Relaxed point defects in NaAsS2 (R-3)

Each is one defect in a periodic cell, named by the atoms that it adds and removes. Nearby atoms may have rearranged, and its site needn't be the most stable one. Unless it was free, the lattice is the bulk crystal's, which may come from another functional.

One S vacancy (As18Na18S35), relaxed in r2SCAN:
71
Lattice="0 0 -10.4581 7.0131 -12.1471 0 -21.0394 12.1471 -10.4581" pbc="T T T"
Na -17.734 8.981 -19.247
Na -16.643 5.224 -19.016
As -11.997 0.536 -18.793
S -13.496 1.93 -17.729
S -19.565 10.646 -17.729
S -10.231 0.996 -17.595
S -8.526 -2.639 -17.309
S -14.584 6.124 -17.264
As -16.11 7.528 -16.306
As -6.62 -2.06 -16.138
As -12.645 6.622 -16.107
Na -11.349 2.868 -15.821
Na -10.159 -0.945 -15.571
Na -15.165 3.812 -15.577
S -8.984 3.521 -14.253
S -2.757 -5.312 -14.082
S -8.044 0.282 -14.127
S -13.023 3.774 -13.771
S -18.284 9.371 -13.755
S -12.071 0.533 -13.652
As -13.531 2.013 -12.575
As -19.541 10.703 -12.552
Na -5.892 0.291 -12.331
Na -10.854 4.931 -12.342
Na -9.706 1.183 -12.073
Na -1.123 -4.353 -12.01
As -5.01 -3.488 -11.841
As -8.526 -2.617 -11.832
As -14.543 6.055 -11.83
S -6.51 -2.085 -10.772
S -12.578 6.653 -10.767
S -16.011 7.533 -10.747
S -3.24 -3.046 -10.629
S -9.79 -1.282 -10.643
S -15.042 4.29 -10.636
S -4.243 1.269 -10.288
S -10.79 3.04 -10.273
S 1.076 -4.334 -10.191
S -7.514 2.086 -10.158
S 2.001 -7.557 -10.073
S -1.437 -6.661 -10.124
As -5.505 2.563 -9.056
As -9.015 3.469 -9.069
As 0.508 -6.096 -9.022
Na -4.353 -1.199 -8.838
Na -12.887 4.348 -8.82
Na -3.242 -4.947 -8.575
Na -8.142 -0.296 -8.603
As 5.533 -10.718 -8.356
As -0.505 -2.059 -8.344
S -1.954 -0.563 -7.281
S 4.265 -9.396 -7.154
S -1.052 -3.799 -7.132
S -6.004 -0.264 -6.798
S -11.26 5.325 -6.769
S -5.115 -3.524 -6.708
Na -3.831 0.866 -5.381
Na 0.919 -3.568 -5.199
Na -2.8 -2.895 -5.102
As 1.996 -7.522 -4.879
As -1.536 -6.627 -4.869
As -7.555 2.024 -4.894
S 0.515 -6.102 -3.827
S -5.574 2.623 -3.847
S 3.772 -7.068 -3.702
S -3.804 -1 -3.302
S 5.547 -10.719 -3.192
S -0.534 -1.989 -3.135
As -2.035 -0.558 -2.098
Na 2.677 -5.237 -1.874
Na 3.811 -8.974 -1.625
